Relaxed crystal structures

GeSiBr (P-3m1), relaxed in rev-vdW-DF2:
{"group": "P-3m1", "cell": {"a": 3.966, "c": 11.469}, "sites": [["Ge", "2c", 0, 0, 0.1078], ["Si", "2d", "1/3", "2/3", 0.175], ["Br", "2d", "1/3", "2/3", 0.371]]}

Ge2Br (P-3m1), relaxed in rev-vdW-DF2:
{"group": "P-3m1", "cell": {"a": 4.087, "c": 11.598}, "sites": [["Ge", "2c", 0, 0, 0.1069], ["Ge", "2d", "1/3", "2/3", 0.1744], ["Br", "2d", "1/3", "2/3", 0.376]]}

Ge2Si2IBr (P2/m), relaxed in rev-vdW-DF2:
{"group": "P2/m", "cell": {"a": 6.895, "b": 3.996, "c": 11.885, "beta": 91.76}, "sites": [["Ge", "2m", 0.0054, 0, 0.1042], ["Ge", "2n", 0.5065, 0.5, 0.1043], ["Si", "2m", 0.6757, 0, 0.1696], ["Si", "2n", 0.1756, 0.5, 0.168], ["I", "2m", 0.6857, 0, 0.3779], ["Br", "2n", 0.1824, 0.5, 0.3577]]}

SnGeSe2 (Pmn21), relaxed in rev-vdW-DF2:
{"group": "Pmn2_1", "cell": {"a": 4.028, "b": 11.264, "c": 4.472}, "sites": [["Ge", "2a", 0, 0.8768, 0.105], ["Se", "2a", 0, 0.1011, -0.0187], ["Sn", "2a", 0, 0.362, 0.3823], ["Se", "2a", 0, 0.608, 0.4542]]}

SnGeSeS (Pmn21), relaxed in rev-vdW-DF2:
{"group": "Pmn2_1", "cell": {"a": 3.943, "b": 11.159, "c": 4.366}, "sites": [["Ge", "2a", 0, 0.8752, 0.105], ["Se", "2a", 0, 0.1033, -0.0046], ["Sn", "2a", 0, 0.3678, 0.3866], ["S", "2a", 0, 0.6022, 0.4761]]}

SnGeS2 (Pmn21), relaxed in rev-vdW-DF2:
{"group": "Pmn2_1", "cell": {"a": 3.849, "b": 10.896, "c": 4.336}, "sites": [["Ge", "2a", 0, 0.8784, 0.105], ["S", "2a", 0, 0.097, -0.0308], ["Sn", "2a", 0, 0.3623, 0.3579], ["S", "2a", 0, 0.6041, 0.4427]]}

Sn2Ge2SeS3 (Pm), relaxed in rev-vdW-DF2:
{"group": "Pm", "cell": {"a": 4.382, "b": 7.784, "c": 10.997, "beta": 89.92}, "sites": [["Ge", "1a", 0.1205, 0, 0.8725], ["Ge", "1b", 0.105, 0.5, 0.876], ["Ge", "2c", 0.5916, 0.258, 0.1175], ["Se", "1a", 0.9742, 0, 0.1005], ["S", "1b", 0.9604, 0.5, 0.0941], ["S", "2c", 0.4694, 0.2529, 0.9012], ["Sn", "1a", 0.3574, 0, 0.3629], ["Sn", "1b", 0.3465, 0.5, 0.3583], ["Sn", "2c", 0.8703, 0.2425, 0.6358], ["S", "1a", 0.4489, 0, 0.6033], ["Se", "1b", 0.4393, 0.5, 0.6091], ["S", "2c", 0.9446, 0.2491, 0.3963]]}

Sn4Ge4SeS7 (P21), relaxed in rev-vdW-DF2:
{"group": "P2_1", "cell": {"a": 15.477, "b": 4.374, "c": 10.923, "beta": 90}, "sites": [["Ge", "2a", 0.0626, 0.1062, 0.8796], ["Ge", "2a", 0.3121, 0.105, 0.8797], ["Ge", "2a", 0.5623, 0.105, 0.8787], ["Ge", "2a", 0.813, 0.1056, 0.8778], ["S", "2a", 0.0623, 0.9667, 0.097], ["S", "2a", 0.3123, 0.9647, 0.098], ["S", "2a", 0.5627, 0.9644, 0.0955], ["S", "2a", 0.8127, 0.9659, 0.0949], ["Sn", "2a", 0.0631, 0.354, 0.3622], ["Sn", "2a", 0.3112, 0.3444, 0.3585], ["Sn", "2a", 0.5578, 0.3647, 0.361], ["Sn", "2a", 0.8177, 0.3653, 0.3611], ["S", "2a", 0.0609, 0.4429, 0.6035], ["Se", "2a", 0.312, 0.4348, 0.6109], ["S", "2a", 0.5635, 0.4409, 0.6032], ["S", "2a", 0.8136, 0.4398, 0.6033]]}

Sn4Ge4SeS7 (Pm), relaxed in rev-vdW-DF2:
{"group": "Pm", "cell": {"a": 4.339, "b": 7.743, "c": 10.979, "beta": 89.9}, "sites": [["Sn", "1a", 0.1191, 0, 0.8576], ["Sn", "1b", 0.108, 0.5, 0.861], ["S", "2c", 0.5226, 0.2518, 0.9032], ["Ge", "2c", 0.609, 0.2583, 0.1206], ["Se", "1a", 0.9977, 0, 0.1116], ["S", "1b", 0.983, 0.5, 0.1046], ["Sn", "1a", 0.374, 0, 0.3662], ["Sn", "1b", 0.373, 0.5, 0.3653], ["S", "2c", 0.9613, 0.2504, 0.4078], ["Ge", "2c", 0.8596, 0.2508, 0.624], ["S", "1a", 0.4968, 0, 0.6091], ["S", "1b", 0.4947, 0.5, 0.6072]]}
